Relaxed surfaces of Rh3CuZn4 (I4/mmm)

Miller indices refer to the conventional cell with roughly a = 4.3 Å, c = 12.1 Å. A slab's termination, or an adsorbate's site, needn't be the most stable one. Unless it was free, the lattice is the bulk crystal's, which may come from another functional.

A (100) slab (4 Cu, 12 Rh and 16 Zn atoms), relaxed in RPBE:
32
Lattice="4.2958 0 0 0 12.1008 0 0 0 20.7838" pbc="T T F"
Zn 2.148 1.504 7.022
Zn 2.148 4.473 7.03
Zn 2.148 7.628 7.03
Zn 2.148 10.597 7.022
Rh 0 3.026 7.29
Cu 0 6.05 7.328
Rh 0 9.075 7.29
Rh 0 0 7.37
Rh 2.148 6.05 9.14
Cu 2.148 0 9.238
Rh 2.148 2.995 9.249
Rh 2.148 9.106 9.249
Zn 0 1.507 9.437
Zn 0 4.514 9.393
Zn 0 7.587 9.393
Zn 0 10.594 9.437
Zn 2.148 4.544 11.347
Zn 2.148 7.557 11.347
Zn 2.148 1.536 11.391
Zn 2.148 10.565 11.391
Rh 0 3.056 11.535
Cu 0 6.05 11.546
Rh 0 9.045 11.535
Rh 0 0 11.644
Rh 2.148 6.05 13.414
Cu 2.148 0 13.455
Rh 2.148 3.025 13.494
Rh 2.148 9.076 13.494
Zn 0 1.578 13.754
Zn 0 4.547 13.762
Zn 0 7.554 13.762
Zn 0 10.523 13.754

A (100) slab with H added as an adsorbate (8 Cu, 1 H, 24 Rh and 32 Zn atoms), relaxed in RPBE with the first 32 atoms held:
65
Lattice="8.5917 0 0 0 12.1008 0 0 0 20.7838" pbc="T T F"
Zn 2.148 1.504 5.772
Zn 6.444 1.504 5.772
Zn 2.148 4.473 5.78
Zn 6.444 4.473 5.78
Zn 2.148 7.628 5.78
Zn 6.444 7.628 5.78
Zn 2.148 10.597 5.772
Zn 6.444 10.597 5.772
Rh 0 3.026 6.04
Rh 4.296 3.026 6.04
Rh 0 9.075 6.04
Rh 4.296 9.075 6.04
Rh 0 0 6.12
Rh 4.296 0 6.12
Cu 0 6.05 6.078
Cu 4.296 6.05 6.078
Rh 2.148 6.05 7.89
Rh 6.444 6.05 7.89
Cu 2.148 0 7.988
Cu 6.444 0 7.988
Rh 2.148 2.995 7.999
Rh 6.444 2.995 7.999
Rh 2.148 9.106 7.999
Rh 6.444 9.106 7.999
Zn 0 4.514 8.143
Zn 4.296 4.514 8.143
Zn 0 7.587 8.143
Zn 4.296 7.587 8.143
Zn 0 1.507 8.187
Zn 4.296 1.507 8.187
Zn 0 10.594 8.187
Zn 4.296 10.594 8.187
Zn 2.148 1.543 10.133
Zn 6.444 1.531 10.135
Zn 2.148 4.545 10.11
Zn 6.444 4.544 10.095
Zn 2.148 7.554 10.086
Zn 6.444 7.561 10.093
Zn 2.148 10.563 10.146
Zn 6.444 10.565 10.135
Rh 0 3.053 10.286
Rh 4.295 3.053 10.286
Cu 0.001 6.053 10.292
Cu 4.295 6.053 10.292
Rh 0.002 9.044 10.283
Rh 4.294 9.044 10.283
Rh 0.003 0.001 10.39
Rh 4.293 0.001 10.39
Cu 2.148 0.031 12.193
Rh 6.444 3.009 12.246
Rh 2.148 6.053 12.219
Rh 6.444 6.055 12.153
Rh 2.148 9.043 12.246
Rh 6.444 9.086 12.246
Cu 6.444 12.089 12.198
Rh 2.148 3.03 12.306
Zn 4.305 1.568 12.505
Zn 8.583 1.568 12.505
Zn 4.331 4.549 12.505
Zn 8.557 4.549 12.505
Zn 4.31 7.561 12.52
Zn 8.577 7.561 12.52
Zn 0.012 10.516 12.499
Zn 4.284 10.516 12.499
H 2.148 4.571 13.158

A (100) slab with H added as an adsorbate (8 Cu, 1 H, 24 Rh and 32 Zn atoms), relaxed in RPBE with the first 32 atoms held:
65
Lattice="8.5917 0 0 0 12.1008 0 0 0 20.7838" pbc="T T F"
Zn 2.148 1.504 5.772
Zn 6.444 1.504 5.772
Zn 2.148 4.473 5.78
Zn 6.444 4.473 5.78
Zn 2.148 7.628 5.78
Zn 6.444 7.628 5.78
Zn 2.148 10.597 5.772
Zn 6.444 10.597 5.772
Rh 0 3.026 6.04
Rh 4.296 3.026 6.04
Rh 0 9.075 6.04
Rh 4.296 9.075 6.04
Rh 0 0 6.12
Rh 4.296 0 6.12
Cu 0 6.05 6.078
Cu 4.296 6.05 6.078
Rh 2.148 6.05 7.89
Rh 6.444 6.05 7.89
Cu 2.148 0 7.988
Cu 6.444 0 7.988
Rh 2.148 2.995 7.999
Rh 6.444 2.995 7.999
Rh 2.148 9.106 7.999
Rh 6.444 9.106 7.999
Zn 0 4.514 8.143
Zn 4.296 4.514 8.143
Zn 0 7.587 8.143
Zn 4.296 7.587 8.143
Zn 0 1.507 8.187
Zn 4.296 1.507 8.187
Zn 0 10.594 8.187
Zn 4.296 10.594 8.187
Zn 6.444 1.534 10.139
Zn 2.148 4.539 10.097
Zn 6.444 4.546 10.095
Zn 2.148 7.582 10.102
Zn 6.444 7.551 10.089
Zn 2.148 10.562 10.148
Zn 6.444 10.567 10.142
Zn 2.148 1.515 10.155
Rh 0.002 3.055 10.283
Rh 4.294 3.055 10.283
Cu 0.004 6.051 10.291
Cu 4.292 6.051 10.291
Rh 4.297 9.047 10.285
Rh 8.59 9.047 10.285
Rh 4.298 -0.001 10.372
Rh 8.589 -0.001 10.372
Rh 2.148 6.078 12.146
Rh 2.148 3.018 12.248
Rh 6.444 3.036 12.236
Rh 6.444 6.057 12.163
Rh 6.444 9.048 12.241
Cu 6.444 12.097 12.197
Rh 2.148 9.151 12.349
Cu 2.148 12.063 12.251
Zn 4.303 1.574 12.491
Zn 8.585 1.574 12.491
Zn 0.005 4.551 12.507
Zn 4.291 4.551 12.507
Zn 0.009 7.552 12.51
Zn 4.287 7.552 12.51
Zn 4.345 10.524 12.5
Zn 8.542 10.524 12.5
H 2.148 10.562 13.294

A (100) slab with CH3 added as an adsorbate (1 C, 8 Cu, 3 H, 24 Rh and 32 Zn atoms), relaxed in RPBE with the first 32 atoms held:
68
Lattice="8.5917 0 0 0 12.1008 0 0 0 20.7838" pbc="T T F"
Zn 2.148 1.504 5.772
Zn 6.444 1.504 5.772
Zn 2.148 4.473 5.78
Zn 6.444 4.473 5.78
Zn 2.148 7.628 5.78
Zn 6.444 7.628 5.78
Zn 2.148 10.597 5.772
Zn 6.444 10.597 5.772
Rh 0 3.026 6.04
Rh 4.296 3.026 6.04
Rh 0 9.075 6.04
Rh 4.296 9.075 6.04
Rh 0 0 6.12
Rh 4.296 0 6.12
Cu 0 6.05 6.078
Cu 4.296 6.05 6.078
Rh 2.148 6.05 7.89
Rh 6.444 6.05 7.89
Cu 2.148 0 7.988
Cu 6.444 0 7.988
Rh 2.148 2.995 7.999
Rh 6.444 2.995 7.999
Rh 2.148 9.106 7.999
Rh 6.444 9.106 7.999
Zn 0 4.514 8.143
Zn 4.296 4.514 8.143
Zn 0 7.587 8.143
Zn 4.296 7.587 8.143
Zn 0 1.507 8.187
Zn 4.296 1.507 8.187
Zn 0 10.594 8.187
Zn 4.296 10.594 8.187
Zn 6.443 1.531 10.135
Zn 2.147 4.531 10.116
Zn 6.443 4.551 10.084
Zn 2.148 7.56 10.093
Zn 6.443 7.555 10.092
Zn 2.147 10.564 10.133
Zn 6.443 10.567 10.138
Zn 2.147 1.556 10.183
Rh 0.009 3.059 10.283
Rh 4.285 3.059 10.282
Cu 0.006 6.054 10.284
Cu 4.289 6.053 10.284
Rh 4.296 9.045 10.282
Rh 8.59 9.045 10.282
Rh 0.005 -0.001 10.383
Rh 4.289 -0.001 10.384
Cu 6.444 0.003 12.196
Rh 6.445 3.04 12.226
Rh 6.444 6.044 12.156
Rh 2.149 6.061 12.159
Rh 2.148 9.079 12.243
Rh 6.444 9.067 12.239
Cu 2.148 12.065 12.201
Rh 2.146 3.008 12.436
Zn 4.304 1.573 12.476
Zn 8.585 1.569 12.476
Zn 0.004 4.566 12.48
Zn 4.293 4.563 12.479
Zn 0 7.553 12.508
Zn 4.297 7.553 12.507
Zn 4.304 10.519 12.5
Zn 8.584 10.519 12.5
C 2.138 2.859 14.578
H 2.271 1.827 14.925
H 1.186 3.244 14.965
H 2.953 3.48 14.97

A (114) slab (4 Cu, 12 Rh and 16 Zn atoms), relaxed in RPBE:
32
Lattice="6.0752 0 0 3.0376 8.5741 0 0 0 20.7887" pbc="T T F"
Zn 4.548 8.497 7.023
Zn 7.603 8.497 7.023
Zn 4.583 4.245 7.061
Zn 7.568 4.245 7.061
Rh 6.075 2.013 7.332
Rh 3.038 6.404 7.299
Rh 6.075 6.395 7.313
Cu 3.038 2.086 7.371
Rh 3.038 4.224 9.21
Cu 3.038 8.537 9.243
Rh 6.075 8.547 9.223
Rh 6.075 4.252 9.25
Zn 1.506 2.107 9.434
Zn 4.569 2.107 9.434
Zn 4.539 6.389 9.399
Zn 7.612 6.389 9.399
Zn 1.506 4.245 11.355
Zn 4.569 4.245 11.355
Zn 4.574 8.536 11.39
Zn 7.577 8.536 11.39
Rh 6.075 2.099 11.539
Cu 6.075 6.389 11.546
Rh 3.038 2.128 11.578
Rh 3.038 6.378 11.565
Cu 3.038 4.266 13.418
Rh 6.075 4.338 13.457
Rh 3.038 8.53 13.475
Rh 6.075 8.521 13.489
Zn 1.492 2.107 13.728
Zn 4.583 2.107 13.728
Zn 4.565 6.429 13.765
Zn 7.586 6.429 13.765

A (114) slab with H added as an adsorbate (4 Cu, 1 H, 12 Rh and 16 Zn atoms), relaxed in RPBE with the first 16 atoms held:
33
Lattice="6.0752 0 0 3.0376 8.5741 0 0 0 20.7887" pbc="T T F"
Zn 4.583 4.245 5.811
Zn 7.568 4.245 5.811
Zn 4.548 8.497 5.773
Zn 7.603 8.497 5.773
Rh 3.038 6.404 6.049
Rh 6.075 2.013 6.082
Cu 3.038 2.086 6.121
Rh 6.075 6.395 6.063
Rh 3.038 4.224 7.96
Rh 6.075 4.252 8
Cu 3.038 8.537 7.993
Rh 6.075 8.547 7.973
Zn 4.539 6.389 8.149
Zn 7.612 6.389 8.149
Zn 1.506 2.107 8.184
Zn 4.569 2.107 8.184
Zn 1.508 4.25 10.102
Zn 4.565 4.245 10.102
Zn 4.566 8.544 10.139
Zn 7.582 8.541 10.167
Rh 3.033 2.125 10.328
Rh 6.076 2.102 10.283
Rh 3.043 6.383 10.303
Cu 6.073 6.393 10.29
Cu 3.032 4.254 12.167
Rh 6.075 4.326 12.201
Rh 3.052 8.524 12.298
Rh 6.049 8.493 12.291
Zn 1.493 2.117 12.482
Zn 4.582 2.129 12.458
Zn 4.548 6.385 12.526
Zn 7.595 6.394 12.5
H 4.55 0.096 13.166

A (114) slab with H added as an adsorbate (4 Cu, 1 H, 12 Rh and 16 Zn atoms), relaxed in RPBE with the first 16 atoms held:
33
Lattice="6.0752 0 0 3.0376 8.5741 0 0 0 20.7887" pbc="T T F"
Zn 4.583 4.245 5.811
Zn 7.568 4.245 5.811
Zn 4.548 8.497 5.773
Zn 7.603 8.497 5.773
Rh 3.038 6.404 6.049
Rh 6.075 2.013 6.082
Cu 3.038 2.086 6.121
Rh 6.075 6.395 6.063
Rh 3.038 4.224 7.96
Rh 6.075 4.252 8
Cu 3.038 8.537 7.993
Rh 6.075 8.547 7.973
Zn 4.539 6.389 8.149
Zn 7.612 6.389 8.149
Zn 1.506 2.107 8.184
Zn 4.569 2.107 8.184
Zn 4.551 4.247 10.092
Zn 1.523 4.251 10.096
Zn 4.571 8.542 10.138
Zn 7.58 8.54 10.133
Rh 3.037 2.129 10.34
Rh 6.076 2.126 10.3
Rh 3.041 6.378 10.327
Cu 6.071 6.396 10.29
Cu 3.041 4.246 12.178
Rh 6.068 4.325 12.24
Rh 3.032 8.506 12.219
Rh 6.084 8.529 12.228
Zn 1.481 2.102 12.497
Zn 4.594 2.11 12.5
Zn 4.57 6.408 12.546
Zn 7.583 6.395 12.532
H 6.056 4.715 13.792

A (114) slab with CH3 added as an adsorbate (1 C, 4 Cu, 3 H, 12 Rh and 16 Zn atoms), relaxed in RPBE with the first 16 atoms held:
36
Lattice="6.0752 0 0 3.0376 8.5741 0 0 0 20.7887" pbc="T T F"
Zn 4.583 4.245 5.811
Zn 7.568 4.245 5.811
Zn 4.548 8.497 5.773
Zn 7.603 8.497 5.773
Rh 3.038 6.404 6.049
Rh 6.075 2.013 6.082
Cu 3.038 2.086 6.121
Rh 6.075 6.395 6.063
Rh 3.038 4.224 7.96
Rh 6.075 4.252 8
Cu 3.038 8.537 7.993
Rh 6.075 8.547 7.973
Zn 4.539 6.389 8.149
Zn 7.612 6.389 8.149
Zn 1.506 2.107 8.184
Zn 4.569 2.107 8.184
Zn 1.513 4.255 10.097
Zn 4.562 4.253 10.096
Zn 4.544 8.548 10.168
Zn 7.606 8.55 10.166
Rh 3.036 2.121 10.322
Rh 6.076 2.096 10.29
Rh 3.037 6.403 10.305
Cu 6.075 6.415 10.278
Cu 3.036 4.276 12.159
Rh 6.074 4.349 12.179
Rh 6.077 8.538 12.23
Rh 3.035 8.538 12.437
Zn 1.496 2.133 12.461
Zn 4.578 2.138 12.46
Zn 4.576 6.431 12.498
Zn 7.574 6.429 12.498
C 3.036 8.47 14.574
H 3.032 7.436 14.944
H 0.898 0.399 14.951
H 5.179 0.407 14.953
